Relaxed point defects in SrY2Te4 (P2/m)

Each is one defect in a periodic cell, named by the atoms that it adds and removes. Nearby atoms may have rearranged, and its site needn't be the most stable one. Unless it was free, the lattice is the bulk crystal's, which may come from another functional.

One Te vacancy (Sr8Te31Y16, charge +2), relaxed in r2SCAN+rVV10:
55
Lattice="-5.1056 8.8713 -7.6072 -5.1056 -8.8713 -7.6072 -15.0723 0 0.014" pbc="T T T"
Te -16.361 -2.226 -13.173
Te -20.15 -0.004 -13.204
Te -16.36 2.222 -13.175
Te -8.917 -2.2 -13.105
Te -8.919 2.194 -13.103
Te -12.561 -0.002 -12.928
Y -11.574 -2.543 -11.595
Y -22.486 -0.002 -11.567
Y -11.574 2.538 -11.596
Y -22.719 -4.447 -11.385
Y -18.907 -2.242 -11.384
Y -15.19 -0.002 -11.386
Y -18.906 2.238 -11.386
Y -22.719 4.443 -11.385
Te -10.166 -4.405 -9.684
Te -13.928 -2.247 -9.658
Te -17.643 -0.002 -9.654
Te -13.928 2.245 -9.659
Te -10.168 4.402 -9.687
Te -17.649 -4.445 -9.643
Te -21.546 -2.167 -9.638
Te -21.541 2.164 -9.641
Te -17.651 4.441 -9.64
Sr -12.663 -4.462 -7.586
Sr -20.142 -4.407 -7.613
Sr -20.145 -0.002 -7.579
Sr -20.147 4.402 -7.612
Sr -12.661 4.46 -7.586
Sr -5.105 8.869 -7.604
Sr -12.805 0 -7.537
Te -7.696 -4.275 -5.67
Te -7.695 4.269 -5.668
Te -11.336 -2.19 -5.596
Te -3.753 -2.22 -5.563
Te -11.338 2.188 -5.594
Te -3.754 2.215 -5.563
Te -15.146 -4.448 -5.503
Te -15.182 -0.002 -5.5
Te -7.622 -0.001 -5.55
Te -15.145 4.445 -5.503
Y -10.132 -4.374 -3.798
Y -13.877 -2.218 -3.763
Y -6.321 -2.163 -3.801
Y -10.107 -0.002 -3.787
Y -2.55 -0.002 -3.778
Y -13.879 2.214 -3.763
Y -6.32 2.159 -3.799
Y -10.127 4.371 -3.799
Te -5.003 -0.002 -2.051
Te -8.878 -2.202 -2.019
Te -1.357 -2.23 -1.988
Te -12.572 -0.001 -2.041
Te -8.878 2.198 -2.017
Te -1.358 2.227 -1.987
Sr -7.453 -0.003 -0.016

One Sr vacancy (Sr7Te32Y16, charge -2), relaxed in r2SCAN+rVV10:
55
Lattice="-5.1056 8.8713 -7.6072 -5.1056 -8.8713 -7.6072 -15.0723 0 0.014" pbc="T T T"
Te -16.407 -2.217 -13.178
Te -8.864 -2.19 -13.164
Te -12.685 0 -13.151
Te -16.407 2.217 -13.178
Te -8.864 2.193 -13.162
Te -20.231 -0.001 -13.131
Y -11.405 2.182 -11.45
Y -18.966 -2.222 -11.389
Y -11.405 -2.179 -11.45
Y -22.751 0.001 -11.429
Y -15.128 0.001 -11.426
Y -18.967 2.223 -11.39
Te -17.664 -4.436 -9.669
Te -10.154 -4.439 -9.679
Te -17.657 0.001 -9.676
Te -10.126 0.003 -9.65
Te -17.664 4.439 -9.671
Te -10.154 4.443 -9.678
Te -21.5 -2.23 -9.603
Te -13.98 -2.227 -9.62
Te -21.5 2.233 -9.604
Te -13.978 2.228 -9.621
Sr -5.109 -4.573 -7.614
Sr -12.636 -4.437 -7.605
Sr -12.636 0.001 -7.604
Sr -5.109 0.001 -7.614
Sr -12.638 4.437 -7.603
Sr -20.18 4.576 -7.599
Te -11.3 -2.227 -5.585
Te -3.784 -2.23 -5.613
Te -15.151 0.001 -5.563
Te -11.299 2.227 -5.585
Te -3.784 2.23 -5.613
Te -15.123 -4.44 -5.534
Te -7.619 -4.437 -5.536
Te -7.628 0.001 -5.529
Te -15.121 4.44 -5.531
Te -7.619 4.438 -5.536
Y -17.624 -4.434 -3.798
Y -10.088 -4.436 -3.799
Y -13.877 -2.18 -3.76
Y -6.314 -2.222 -3.82
Y -17.602 0 -3.775
Y -10.153 0 -3.777
Y -13.875 2.18 -3.757
Y -6.314 2.223 -3.819
Y -17.623 4.436 -3.798
Y -10.088 4.436 -3.798
Te -16.42 -2.191 -2.052
Te -12.598 -0.001 -2.057
Te -5.046 0.001 -2.082
Te -8.872 -2.217 -2.028
Te -16.421 2.191 -2.049
Te -8.873 2.218 -2.028
Sr -7.531 0 0.002

One Y vacancy (Sr8Te32Y15, charge -3), relaxed in r2SCAN+rVV10:
55
Lattice="-5.1056 8.8713 -7.6072 -5.1056 -8.8713 -7.6072 -15.0723 0 0.014" pbc="T T T"
Sr -17.741 0.001 -15.171
Sr -25.192 0 -15.109
Te -8.887 -2.261 -13.188
Te -16.386 -2.231 -13.178
Te -20.207 0.001 -13.165
Te -16.387 2.232 -13.176
Te -8.887 2.26 -13.19
Te -12.721 0 -13.148
Y -15.193 -4.429 -11.404
Y -22.728 -4.344 -11.398
Y -19.05 -2.155 -11.428
Y -11.335 -2.157 -11.384
Y -15.193 0 -11.405
Y -19.051 2.158 -11.427
Y -11.336 2.157 -11.384
Y -7.659 4.345 -11.413
Y -15.194 4.431 -11.406
Te -10.139 -4.462 -9.653
Te -17.668 -4.438 -9.699
Te -17.664 0.002 -9.663
Te -17.669 4.44 -9.699
Te -10.14 4.463 -9.654
Te -21.499 -2.257 -9.624
Te -13.998 -2.231 -9.633
Te -10.18 0.001 -9.647
Te -13.999 2.232 -9.634
Te -21.499 2.263 -9.623
Sr -5.194 0.001 -7.702
Sr -20.177 -4.434 -7.595
Sr -12.641 -4.435 -7.602
Sr -12.645 0 -7.639
Sr -20.177 4.436 -7.594
Sr -12.64 4.436 -7.602
Te -11.308 -2.209 -5.573
Te -3.769 -2.194 -5.577
Te -11.307 2.211 -5.573
Te -3.769 2.196 -5.577
Te -15.142 -4.408 -5.55
Te -7.614 -4.432 -5.505
Te -15.14 0.001 -5.526
Te -7.62 0 -5.522
Te -15.142 4.41 -5.55
Te -7.613 4.433 -5.504
Y -13.868 -2.229 -3.785
Y -6.308 -2.229 -3.812
Y -17.623 0 -3.792
Y -10.087 0.001 -3.798
Y -13.867 2.231 -3.786
Y -6.308 2.231 -3.812
Te -12.556 0.002 -2.076
Te -5.034 0.002 -2.071
Te -16.406 -2.195 -2.019
Te -8.868 -2.209 -2.022
Te -16.406 2.195 -2.02
Te -8.868 2.211 -2.022

One Y vacancy (Sr8Te32Y15, charge -2, atomic moments summing to 0.6 μB), relaxed in r2SCAN+rVV10:
55
Lattice="-5.1056 8.8713 -7.6072 -5.1056 -8.8713 -7.6072 -15.0723 0 0.014" pbc="T T T"
Sr -17.754 0.004 -15.171
Sr -25.2 0.002 -15.112
Te -8.892 -2.258 -13.18
Te -16.392 -2.227 -13.178
Te -20.239 -0.001 -13.156
Te -12.729 0.001 -13.154
Te -16.388 2.231 -13.177
Te -8.892 2.259 -13.185
Y -22.726 -4.352 -11.396
Y -15.193 -4.426 -11.405
Y -19.034 -2.158 -11.426
Y -11.351 -2.156 -11.381
Y -15.194 0.001 -11.405
Y -19.035 2.158 -11.43
Y -11.353 2.16 -11.386
Y -22.732 4.353 -11.402
Y -15.193 4.428 -11.404
Te -17.671 -4.442 -9.69
Te -17.659 0.001 -9.657
Te -10.145 0.004 -9.657
Te -17.669 4.442 -9.689
Te -10.137 4.455 -9.651
Te -10.135 -4.451 -9.649
Te -21.494 -2.257 -9.628
Te -13.997 -2.23 -9.633
Te -13.993 2.228 -9.633
Te -21.494 2.259 -9.631
Sr -5.187 -0.001 -7.698
Sr -20.177 -4.435 -7.595
Sr -12.64 -4.435 -7.602
Sr -12.631 -0.003 -7.64
Sr -20.177 4.436 -7.595
Sr -12.64 4.437 -7.602
Te -15.145 -4.418 -5.556
Te -11.303 -2.213 -5.572
Te -3.774 -2.194 -5.575
Te -11.304 2.213 -5.573
Te -3.774 2.2 -5.575
Te -15.144 4.419 -5.554
Te -7.611 -4.429 -5.514
Te -15.142 -0.001 -5.54
Te -7.621 0.001 -5.528
Te -7.612 4.43 -5.514
Y -13.867 -2.225 -3.792
Y -6.309 -2.224 -3.805
Y -17.624 0.001 -3.791
Y -10.088 0.001 -3.798
Y -13.867 2.226 -3.792
Y -6.308 2.227 -3.804
Te -12.556 0 -2.066
Te -5.033 0.002 -2.058
Te -16.401 -2.198 -2.022
Te -8.871 -2.211 -2.022
Te -16.402 2.196 -2.022
Te -8.872 2.213 -2.023

One interstitial Te atom (Sr8Te33Y16, charge -2), loosely relaxed in r2SCAN+rVV10:
57
Lattice="-5.1056 8.8713 -7.6072 -5.1056 -8.8713 -7.6072 -15.0723 0 0.014" pbc="T T T"
Sr -17.592 0.01 -15.112
Te -23.958 -2.217 -13.257
Te -8.941 2.205 -13.305
Te -20.139 -0.086 -13.062
Te -12.735 0.006 -13.067
Te -16.346 -2.217 -13.028
Te -16.316 2.159 -12.998
Y -22.698 0.027 -11.516
Y -11.386 -2.218 -11.42
Y -11.409 2.26 -11.378
Y -18.918 -2.217 -11.269
Y -15.158 -4.419 -11.216
Y -15.158 -0.013 -11.219
Y -15.251 4.432 -11.221
Y -18.863 2.081 -11.15
Te -10.067 -4.442 -9.725
Te -6.524 -2.216 -9.69
Te -10.068 0.004 -9.725
Te -21.606 2.269 -9.726
Te -10.059 4.43 -9.712
Te -17.794 4.528 -9.648
Te -13.833 -2.216 -9.517
Te -13.918 2.229 -9.5
Te -17.624 -4.34 -9.442
Te -17.621 -0.098 -9.444
Te -14.116 6.656 -9.375
Sr -5.266 4.468 -7.684
Sr -5.372 -4.492 -7.644
Sr -5.365 0.053 -7.641
Sr -12.431 -4.475 -7.534
Sr -12.431 0.04 -7.532
Sr -12.486 4.429 -7.508
Te -16.318 -2.222 -6.203
Te -3.838 2.23 -5.695
Te -14.852 -5.036 -5.55
Te -4.438 -2.222 -5.58
Te -11.272 -2.219 -5.492
Te -14.855 0.595 -5.549
Te -7.631 4.431 -5.459
Te -15.036 4.525 -5.46
Te -7.746 -4.45 -5.406
Te -7.746 0.013 -5.406
Te -11.211 2.281 -5.393
Y -17.525 -4.265 -4.257
Y -17.526 -0.177 -4.263
Y -14.07 -2.218 -4.125
Y -17.592 4.409 -3.908
Y -6.305 2.177 -3.771
Y -6.5 -2.219 -3.556
Y -10.145 0.004 -3.618
Y -13.758 2.361 -3.553
Te -16.491 -2.218 -2.152
Te -4.955 0.005 -2.108
Te -16.498 2.164 -2.124
Te -12.689 -0.086 -2.047
Te -8.814 2.205 -1.895
Sr -0.159 -0.034 -0.08

One interstitial Te atom (Sr8Te33Y16, charge -1, atomic moments summing to 0.7 μB), loosely relaxed in r2SCAN+rVV10:
57
Lattice="-5.1056 8.8713 -7.6072 -5.1056 -8.8713 -7.6072 -15.0723 0 0.014" pbc="T T T"
Sr -17.6 0.002 -15.131
Te -8.94 2.217 -13.277
Te -23.955 -2.217 -13.245
Te -20.161 -0.097 -13.069
Te -12.751 0.011 -13.079
Te -16.362 -2.216 -13.038
Te -16.355 2.178 -13.019
Y -22.719 0.023 -11.492
Y -11.394 -2.218 -11.424
Y -11.414 2.251 -11.383
Y -18.925 -2.22 -11.269
Y -15.169 -4.426 -11.247
Y -15.168 -0.008 -11.245
Y -18.889 2.087 -11.185
Y -15.233 4.428 -11.244
Te -10.095 -4.439 -9.705
Te -6.521 -2.215 -9.678
Te -10.097 0.004 -9.707
Te -6.535 2.272 -9.715
Te -10.056 4.446 -9.731
Te -13.861 -2.217 -9.554
Te -17.774 4.495 -9.636
Te -17.64 -4.364 -9.454
Te -17.64 -0.075 -9.454
Te -13.926 2.229 -9.52
Te -14.066 6.655 -9.428
Sr -5.351 -4.484 -7.638
Sr -5.346 0.049 -7.636
Sr -5.244 4.454 -7.645
Sr -12.494 -4.452 -7.531
Sr -12.493 0.017 -7.531
Sr -12.492 4.437 -7.526
Te -15.94 -2.233 -6.146
Te -3.835 2.22 -5.667
Te -15.027 -5.131 -5.647
Te -4.262 -2.218 -5.616
Te -15.026 0.677 -5.64
Te -11.291 -2.218 -5.481
Te -7.648 4.426 -5.473
Te -15.057 4.532 -5.468
Te -7.732 -4.443 -5.438
Te -7.73 0.007 -5.438
Te -11.25 2.258 -5.415
Y -17.538 -4.301 -4.138
Y -17.541 -0.138 -4.137
Y -13.963 -2.214 -3.939
Y -17.611 4.415 -3.885
Y -6.309 2.188 -3.776
Y -6.461 -2.218 -3.651
Y -10.126 0.009 -3.639
Y -13.785 2.353 -3.585
Te -16.475 -2.218 -2.1
Te -4.953 -0.008 -2.125
Te -1.426 2.164 -2.113
Te -12.668 -0.052 -2.034
Te -8.821 2.207 -1.914
Sr -0.138 -0.018 -0.04

One interstitial Sr atom (Sr9Te32Y16, charge +2), relaxed in r2SCAN+rVV10:
57
Lattice="-5.1056 8.8713 -7.6072 -5.1056 -8.8713 -7.6072 -15.0723 0 0.014" pbc="T T T"
Sr -17.652 -0.004 -15.174
Te -23.862 -2.217 -13.241
Te -23.921 2.242 -13.216
Te -16.34 -2.218 -13.109
Te -20.173 0.022 -13.14
Te -12.679 -0.012 -13.115
Te -16.344 2.2 -13.104
Y -22.683 0.012 -11.465
Y -15.109 -4.448 -11.374
Y -18.954 -2.216 -11.429
Y -11.289 -2.218 -11.449
Y -15.108 0.013 -11.377
Y -18.92 2.219 -11.388
Y -11.383 2.219 -11.397
Y -7.66 4.422 -11.412
Y -15.155 4.425 -11.312
Te -10.039 -4.433 -9.703
Te -21.5 -2.215 -9.668
Te -10.041 0 -9.704
Te -21.495 2.236 -9.671
Te -10.09 4.448 -9.675
Te -17.667 -4.442 -9.616
Te -13.816 -2.217 -9.594
Te -17.667 0.01 -9.62
Te -13.917 2.193 -9.563
Te -17.665 4.414 -9.637
Sr -12.419 -4.471 -7.57
Sr -5.242 -4.465 -7.615
Sr -16.367 -2.213 -7.584
Sr -12.418 0.033 -7.567
Sr -5.242 0.035 -7.616
Sr -12.545 4.437 -7.567
Sr -5.118 4.442 -7.616
Te -15.069 -4.441 -5.554
Te -3.843 -2.216 -5.587
Te -15.068 0.009 -5.552
Te -18.814 2.196 -5.609
Te -7.621 -4.434 -5.483
Te -11.235 -2.22 -5.503
Te -7.62 -0.002 -5.483
Te -11.237 2.235 -5.495
Te -15.066 4.414 -5.531
Te -7.576 4.448 -5.508
Y -17.576 4.427 -3.857
Y -2.555 0.017 -3.803
Y -13.813 2.22 -3.778
Y -6.278 2.22 -3.789
Y -13.779 -2.219 -3.739
Y -6.374 -2.218 -3.735
Y -10.049 0.008 -3.706
Te -16.396 -2.216 -2.062
Te -4.985 -0.01 -2.067
Te -16.39 2.202 -2.061
Te -12.558 0.021 -2.031
Te -8.812 2.24 -1.956
Te -8.87 -2.218 -1.926
Sr -0.009 -0.003 -0.009

One interstitial Y atom (Sr8Te32Y17, charge +3), relaxed in r2SCAN+rVV10:
57
Lattice="-5.1056 8.8713 -7.6072 -5.1056 -8.8713 -7.6072 -15.0723 0 0.014" pbc="T T T"
Sr -17.648 -0.027 -15.177
Te -23.931 -2.221 -13.261
Te -23.978 2.221 -13.261
Te -16.373 -2.22 -13.053
Te -20.177 0.009 -13.128
Te -12.732 -0.04 -13.092
Te -16.391 2.181 -13.078
Y -22.726 0.002 -11.505
Y -18.982 -2.219 -11.395
Y -11.321 -2.223 -11.428
Y -18.965 2.217 -11.406
Y -11.426 2.216 -11.41
Y -15.137 -4.46 -11.344
Y -15.133 0.019 -11.345
Y -15.199 4.425 -11.304
Te -10.068 -4.446 -9.714
Te -21.551 -2.22 -9.692
Te -10.065 0.002 -9.716
Te -21.537 2.247 -9.731
Te -17.751 4.42 -9.681
Te -10.119 4.473 -9.729
Te -17.658 -4.391 -9.506
Te -13.933 -2.221 -9.49
Te -17.657 -0.046 -9.508
Te -13.945 2.206 -9.548
Sr -12.416 -4.492 -7.571
Sr -5.333 -4.489 -7.644
Y -16.41 -2.213 -7.599
Sr -12.413 0.047 -7.57
Sr -5.336 0.048 -7.645
Sr -12.542 4.454 -7.569
Sr -5.209 4.457 -7.646
Te -15.165 -4.394 -5.696
Te -18.89 -2.22 -5.712
Te -15.163 -0.046 -5.694
Te -3.805 2.208 -5.669
Te -7.681 -4.447 -5.501
Te -11.27 -2.222 -5.51
Te -7.682 0.002 -5.501
Te -11.283 2.246 -5.471
Te -15.071 4.421 -5.52
Te -7.631 4.469 -5.487
Y -2.614 -4.459 -3.87
Y -2.617 0.021 -3.871
Y -17.622 4.426 -3.897
Y -13.84 -2.224 -3.808
Y -6.429 -2.222 -3.789
Y -13.856 2.22 -3.795
Y -6.323 2.215 -3.805
Y -10.094 0.001 -3.697
Te -16.449 -2.218 -2.148
Te -12.646 0.008 -2.078
Te -5.017 -0.041 -2.122
Te -16.434 2.183 -2.122
Te -8.89 -2.221 -1.94
Te -8.843 2.221 -1.941
Sr -0.1 -0.026 -0.039

Te in place of one Sr atom (Sr7Te33Y16, charge -2), loosely relaxed in r2SCAN+rVV10:
56
Lattice="-5.1056 8.8713 -7.6072 -5.1056 -8.8713 -7.6072 -15.0723 0 0.014" pbc="T T T"
Sr -17.778 0.027 -15.17
Te -9 1.994 -13.314
Te -16.383 2.231 -13.153
Te -16.383 -2.17 -13.143
Te -8.839 -2.169 -13.126
Te -20.24 0.011 -13.105
Te -12.752 0.125 -12.954
Y -15.172 -4.402 -11.37
Y -18.959 -2.205 -11.372
Y -11.379 -2.182 -11.411
Y -7.671 -0.014 -11.402
Y -18.965 2.257 -11.401
Y -11.37 2.266 -11.363
Y -15.156 4.454 -11.387
Y -15.226 0.028 -11.308
Te -10.112 -4.411 -9.674
Te -17.631 4.468 -9.693
Te -10.039 4.488 -9.693
Te -17.642 -4.403 -9.644
Te -21.483 -2.199 -9.581
Te -13.955 -2.196 -9.583
Te -17.696 0.041 -9.631
Te -10.136 0.025 -9.621
Te -21.508 2.24 -9.638
Te -13.957 2.267 -9.576
Te -6.925 7.68 -7.956
Sr -20.158 -4.47 -7.577
Sr -12.561 -4.432 -7.618
Sr -12.651 0.046 -7.563
Sr -5.097 0.051 -7.574
Sr -12.554 4.486 -7.595
Sr -5.132 4.679 -7.601
Te -11.096 -2.198 -5.701
Te -15.075 -4.452 -5.625
Te -3.753 -2.178 -5.57
Te -3.739 2.221 -5.551
Te -11.263 2.269 -5.569
Te -7.587 -4.424 -5.512
Te -15.162 0.043 -5.497
Te -7.598 0.039 -5.531
Te -15.07 4.47 -5.546
Te -7.618 4.465 -5.504
Y -17.732 -4.685 -4.088
Y -13.596 -2.13 -3.952
Y -6.282 -2.19 -3.822
Y -10.082 0.05 -3.772
Y -13.84 2.215 -3.751
Y -6.281 2.27 -3.828
Y -17.596 4.457 -3.828
Y -2.448 -0.055 -3.42
Te -16.17 -2.645 -2.624
Te -12.554 -0.014 -2.08
Te -5.151 0.058 -2.066
Te -8.837 -2.195 -2.019
Te -16.349 2.348 -2.03
Te -8.853 2.25 -2.008

Te in place of one Sr atom (Sr7Te33Y16, charge -1, atomic moments summing to 0.6 μB), loosely relaxed in r2SCAN+rVV10:
56
Lattice="-5.1056 8.8713 -7.6072 -5.1056 -8.8713 -7.6072 -15.0723 0 0.014" pbc="T T T"
Sr -17.732 0.009 -15.172
Te -8.957 2.067 -13.285
Te -8.896 -2.175 -13.187
Te -16.346 -2.173 -13.13
Te -20.217 0.02 -13.13
Te -16.364 2.206 -13.13
Te -12.719 0.096 -12.831
Y -18.955 -2.209 -11.391
Y -22.735 -0.013 -11.447
Y -18.96 2.257 -11.398
Y -15.154 4.443 -11.365
Y -15.16 -4.41 -11.348
Y -11.343 -2.24 -11.343
Y -11.316 2.305 -11.334
Y -15.254 0.009 -11.246
Te -17.647 -4.41 -9.659
Te -21.511 2.235 -9.655
Te -17.647 4.478 -9.688
Te -10.022 4.503 -9.674
Te -10.057 -4.45 -9.648
Te -21.496 -2.21 -9.628
Te -13.941 -2.218 -9.552
Te -17.719 0.032 -9.613
Te -10.092 0.022 -9.641
Te -13.929 2.255 -9.574
Te -7.484 7.821 -7.85
Sr -20.181 -4.514 -7.622
Sr -12.538 -4.44 -7.59
Sr -12.573 0.035 -7.581
Sr -5.154 0.023 -7.598
Sr -12.54 4.477 -7.585
Sr -5.134 4.583 -7.631
Te -15.058 -4.419 -5.597
Te -18.834 -2.206 -5.617
Te -11.128 -2.199 -5.64
Te -15.104 0.047 -5.585
Te -18.83 2.234 -5.597
Te -11.223 2.261 -5.568
Te -15.068 4.482 -5.577
Te -7.587 -4.453 -5.516
Te -7.581 0.035 -5.479
Te -7.585 4.459 -5.486
Y -17.66 -4.608 -4.042
Y -13.658 -2.129 -3.905
Y -17.573 4.469 -3.867
Y -6.284 -2.234 -3.841
Y -13.818 2.224 -3.792
Y -6.275 2.274 -3.805
Y -17.52 0.043 -3.74
Y -10.089 0.04 -3.736
Te -16.27 -2.453 -2.456
Te -12.576 0.011 -2.071
Te -5.039 -0.003 -2.088
Te -16.359 2.285 -2.11
Te -8.82 -2.21 -2.01
Te -8.82 2.239 -1.982

Te in place of one Y atom (Sr8Te33Y15, charge -1), relaxed in r2SCAN+rVV10:
56
Lattice="-5.1056 8.8713 -7.6072 -5.1056 -8.8713 -7.6072 -15.0723 0 0.014" pbc="T T T"
Sr -17.662 -0.01 -15.153
Sr -10.209 0.052 -15.157
Te -12.926 -0.194 -13.339
Te -23.935 -2.236 -13.212
Te -16.373 -2.209 -13.092
Te -20.159 -0.027 -13.121
Te -16.344 2.212 -13.096
Te -11.906 2.265 -11.952
Y -11.441 -2.24 -11.461
Y -22.746 0.065 -11.507
Y -18.951 -2.229 -11.374
Y -18.939 2.218 -11.369
Y -15.199 -4.424 -11.343
Y -15.093 0.129 -11.202
Y -15.053 4.277 -11.21
Te -10.359 0.219 -10.053
Te -10.35 4.247 -10.041
Te -10.129 -4.408 -9.708
Te -17.694 4.464 -9.651
Te -17.674 -4.442 -9.63
Te -13.931 -2.23 -9.58
Te -6.484 -2.202 -9.641
Te -17.713 -0.04 -9.646
Te -21.546 2.218 -9.636
Te -14.524 2.205 -9.02
Sr -12.548 0.019 -7.603
Sr -5.136 0.002 -7.626
Sr -12.561 4.405 -7.596
Sr -5.123 4.431 -7.63
Sr -5.1 -4.497 -7.545
Sr -12.549 -4.429 -7.544
Te -18.346 -6.655 -5.886
Te -7.819 -4.191 -5.757
Te -18.829 -2.198 -5.605
Te -3.764 2.217 -5.586
Te -7.642 4.413 -5.552
Te -15.051 -4.412 -5.517
Te -11.269 -2.233 -5.476
Te -15.106 -0.012 -5.498
Te -7.646 0.035 -5.55
Te -11.274 2.214 -5.511
Te -15.113 4.437 -5.503
Y -17.629 -4.497 -3.903
Y -13.84 -2.217 -3.76
Y -6.331 -2.172 -3.848
Y -17.587 -0.014 -3.814
Y -13.849 2.216 -3.767
Y -6.316 2.224 -3.804
Y -17.592 4.451 -3.812
Y -10.094 -0.017 -3.732
Te -5.021 -0.011 -2.098
Te -8.823 -2.215 -1.972
Te -1.383 -2.235 -2.031
Te -12.57 0.005 -2.021
Te -16.426 2.217 -2.007
Te -8.829 2.218 -1.971

Te in place of one Y atom (Sr8Te33Y15, charge -3), relaxed in r2SCAN+rVV10:
56
Lattice="-5.1056 8.8713 -7.6072 -5.1056 -8.8713 -7.6072 -15.0723 0 0.014" pbc="T T T"
Sr -25.189 -0.011 -15.092
Te -8.964 -2.318 -13.183
Te -19.82 -0.171 -13.208
Te -22.379 1.225 -13.239
Te -16.346 -2.299 -13.065
Te -12.779 -0.053 -13.059
Te -16.359 2.21 -13.053
Y -22.723 4.005 -11.606
Y -19.048 2.157 -11.369
Y -15.187 -4.497 -11.27
Y -18.963 -2.295 -11.3
Y -11.368 -2.2 -11.337
Y -15.206 -0.055 -11.292
Y -15.223 4.431 -11.268
Y -11.598 2.117 -11.141
Te -21.607 -2.033 -9.865
Te -10.094 -4.495 -9.642
Te -17.685 -0.034 -9.597
Te -10.176 -0.009 -9.637
Te -17.714 4.419 -9.614
Te -10.094 4.395 -9.649
Te -17.706 -4.516 -9.546
Te -13.989 -2.285 -9.523
Te -21.465 2.242 -9.521
Te -14.142 2.201 -9.426
Sr -5.471 -4.162 -7.843
Sr -5.188 -0.014 -7.652
Sr -12.585 -0.053 -7.551
Sr -5.187 4.447 -7.581
Sr -12.328 8.848 -7.597
Sr -12.536 -4.474 -7.536
Sr -12.551 4.413 -7.538
Te -4.641 -6.222 -5.73
Te -3.779 -2.28 -5.617
Te -3.765 2.178 -5.599
Te -15.034 -4.381 -5.535
Te -11.279 -2.23 -5.486
Te -15.095 -0.019 -5.525
Te -7.607 -0.043 -5.476
Te -11.281 2.178 -5.485
Te -15.085 4.378 -5.519
Te -7.745 -4.41 -5.43
Te -7.651 4.394 -5.432
Y -17.578 -0.077 -3.863
Y -17.627 4.5 -3.857
Y -6.274 -2.296 -3.792
Y -6.28 2.2 -3.803
Y -13.865 -2.243 -3.723
Y -10.054 -0.038 -3.715
Y -13.861 2.189 -3.737
Te -16.434 -2.257 -2.066
Te -4.941 -0.04 -2.134
Te -16.438 2.17 -2.058
Te -12.544 -0.027 -2.044
Te -8.797 -2.221 -1.93
Te -8.799 2.155 -1.933

Te in place of one Y atom (Sr8Te33Y15, charge -2, atomic moments summing to 0.6 μB), relaxed in r2SCAN+rVV10:
56
Lattice="-5.1056 8.8713 -7.6072 -5.1056 -8.8713 -7.6072 -15.0723 0 0.014" pbc="T T T"
Te -19.824 -0.201 -13.276
Te -8.964 -2.243 -13.219
Te -16.376 -2.273 -13.065
Te -12.822 -0.034 -13.065
Te -16.397 2.223 -13.042
Te -22.27 1.019 -12.56
Y -22.712 4.159 -11.535
Y -11.378 -2.185 -11.358
Y -19.106 2.186 -11.385
Y -15.173 -4.48 -11.28
Y -18.964 -2.33 -11.278
Y -15.235 -0.038 -11.267
Y -15.209 4.427 -11.27
Y -11.559 2.121 -11.211
Te -21.602 -2.083 -9.831
Te -10.099 -4.48 -9.676
Te -10.15 -0.004 -9.679
Te -10.108 4.399 -9.676
Te -17.692 -4.527 -9.553
Te -17.743 -0.011 -9.615
Te -17.724 4.409 -9.647
Te -13.986 -2.264 -9.527
Te -6.44 2.307 -9.451
Te -14.097 2.204 -9.446
Sr -5.427 -4.241 -7.814
Sr -12.531 -0.041 -7.569
Sr -5.233 -0.022 -7.649
Sr -5.147 4.48 -7.564
Sr -5.236 8.801 -7.603
Sr -12.521 -4.453 -7.547
Sr -12.54 4.408 -7.533
Te -4.396 -6.377 -5.768
Te -15.082 -4.384 -5.581
Te -3.79 -2.28 -5.645
Te -15.07 -0.021 -5.556
Te -18.844 2.188 -5.617
Te -11.261 -2.226 -5.475
Te -7.639 -0.045 -5.469
Te -11.272 2.177 -5.468
Te -15.085 4.38 -5.528
Te -7.656 4.416 -5.464
Te -7.699 -4.462 -5.446
Y -17.579 -0.06 -3.928
Y -17.64 4.521 -3.894
Y -6.287 -2.285 -3.808
Y -13.858 -2.24 -3.755
Y -6.291 2.213 -3.827
Y -10.068 -0.03 -3.672
Y -13.865 2.181 -3.748
Te -4.92 -0.034 -2.174
Te -16.461 -2.283 -2.12
Te -16.465 2.179 -2.097
Te -12.589 -0.024 -1.981
Te -8.792 -2.222 -1.92
Te -8.795 2.174 -1.93
Sr -7.17 0.005 -0.025

Sr in place of one Te atom (Sr9Te31Y16, charge +2), loosely relaxed in r2SCAN+rVV10:
56
Lattice="-5.1056 8.8713 -7.6072 -5.1056 -8.8713 -7.6072 -15.0723 0 0.014" pbc="T T T"
Sr -25.221 0.011 -15.182
Te -16.375 -2.209 -13.292
Te -8.843 -2.212 -13.138
Te -20.3 0.005 -13.113
Te -12.666 0.029 -13.149
Te -8.863 2.219 -13.123
Y -18.88 -2.184 -11.462
Y -15.207 0.027 -11.523
Y -11.469 2.288 -11.481
Y -22.693 -4.432 -11.375
Y -11.426 -2.183 -11.422
Y -7.665 0.019 -11.398
Y -18.983 2.228 -11.403
Y -7.68 4.44 -11.319
Te -17.613 -4.42 -9.731
Te -14.017 -2.182 -9.718
Te -17.609 0.023 -9.715
Te -14.012 2.255 -9.738
Te -10.192 4.408 -9.652
Te -17.666 4.472 -9.694
Te -10.16 -4.444 -9.614
Te -21.406 -2.192 -9.606
Te -6.474 2.197 -9.571
Sr -8.964 -2.047 -7.755
Sr -12.796 0.061 -7.691
Sr -19.992 -4.431 -7.587
Sr -12.848 -4.427 -7.638
Sr -19.995 0.05 -7.581
Sr -20.126 4.444 -7.58
Sr -12.733 4.457 -7.644
Te -11.329 2.215 -5.659
Te -11.34 -6.592 -5.645
Te -7.603 -4.361 -5.629
Te -11.432 -2.181 -5.622
Te -7.584 0.03 -5.581
Te -15.223 -4.418 -5.481
Te -3.738 -2.194 -5.516
Te -15.197 0.018 -5.52
Te -3.739 2.252 -5.52
Te -15.162 4.469 -5.514
Te -7.55 4.459 -5.535
Y -10.082 4.446 -3.906
Y -10.145 -4.404 -3.843
Y -13.958 -2.186 -3.76
Y -6.299 -2.192 -3.771
Y -10.145 0.044 -3.83
Y -13.865 2.231 -3.811
Y -6.327 2.242 -3.806
Y -2.55 0.034 -3.73
Te -8.922 -2.183 -2.095
Te -12.559 0.013 -2.078
Te -8.918 2.221 -2.093
Te -5.061 0.03 -2.046
Te -16.39 2.261 -1.958
Te -1.381 -2.199 -1.948
Sr -7.611 0.026 -0.016
